Relaxed crystal structures

Ca2TiPt7P3 (I-4m2), relaxed in r2SCAN:
{"group": "I-4m2", "cell": {"a": 4.02, "c": 27.064}, "sites": [["Ca", "4e", 0, 0, 0.1667], ["Ti", "2a", 0, 0, 0], ["Pt", "2b", 0, 0, 0.5], ["Pt", "4e", 0, 0, 0.293], ["Pt", "4f", 0, 0.5, 0.0706], ["Pt", "4f", 0, 0.5, 0.5717], ["P", "2c", 0, 0.5, 0.25], ["P", "4e", 0, 0, 0.3776]]}

Sr2TiPt7P3 (I-4m2), relaxed in r2SCAN:
{"group": "I-4m2", "cell": {"a": 4.096, "c": 27.146}, "sites": [["Sr", "4e", 0, 0, 0.1654], ["Ti", "2a", 0, 0, 0], ["Pt", "2b", 0, 0, 0.5], ["Pt", "4e", 0, 0, 0.2931], ["Pt", "4f", 0, 0.5, 0.0684], ["Pt", "4f", 0, 0.5, 0.5695], ["P", "2c", 0, 0.5, 0.25], ["P", "4e", 0, 0, 0.3803]]}

Ca2TiPt7As3 (I-4m2), relaxed in r2SCAN:
{"group": "I-4m2", "cell": {"a": 4.064, "c": 28.437}, "sites": [["Ca", "4e", 0, 0, 0.165], ["Ti", "2a", 0, 0, 0], ["Pt", "2b", 0, 0, 0.5], ["Pt", "4e", 0, 0, 0.2965], ["Pt", "4f", 0, 0.5, 0.0654], ["Pt", "4f", 0, 0.5, 0.5667], ["As", "2c", 0, 0.5, 0.25], ["As", "4e", 0, 0, 0.3806]]}

Ca2TiPt7As2P (I-4m2), relaxed in r2SCAN:
{"group": "I-4m2", "cell": {"a": 4.064, "c": 27.651}, "sites": [["Ca", "4e", 0, 0, 0.1682], ["Ti", "2a", 0, 0, 0], ["Pt", "2b", 0, 0, 0.5], ["Pt", "4e", 0, 0, 0.2893], ["Pt", "4f", 0, 0.5, 0.0675], ["Pt", "4f", 0, 0.5, 0.5684], ["P", "2c", 0, 0.5, 0.25], ["As", "4e", 0, 0, 0.377]]}

Sr2Pt7AlP3 (I-4m2), relaxed in r2SCAN:
{"group": "I-4m2", "cell": {"a": 4.082, "c": 27.087}, "sites": [["Sr", "4e", 0, 0, 0.3351], ["Pt", "2a", 0, 0, 0], ["Pt", "4e", 0, 0, 0.2062], ["Pt", "4f", 0, 0.5, 0.0687], ["Pt", "4f", 0, 0.5, 0.5707], ["Al", "2b", 0, 0, 0.5], ["P", "2c", 0, 0.5, 0.25], ["P", "4e", 0, 0, 0.1192]]}

Sr2TiPt7As3 (I-4m2), relaxed in r2SCAN:
{"group": "I-4m2", "cell": {"a": 4.155, "c": 28.219}, "sites": [["Sr", "4e", 0, 0, 0.1639], ["Ti", "2a", 0, 0, 0], ["Pt", "2b", 0, 0, 0.5], ["Pt", "4e", 0, 0, 0.2958], ["Pt", "4f", 0, 0.5, 0.0639], ["Pt", "4f", 0, 0.5, 0.5652], ["As", "2c", 0, 0.5, 0.25], ["As", "4e", 0, 0, 0.3829]]}
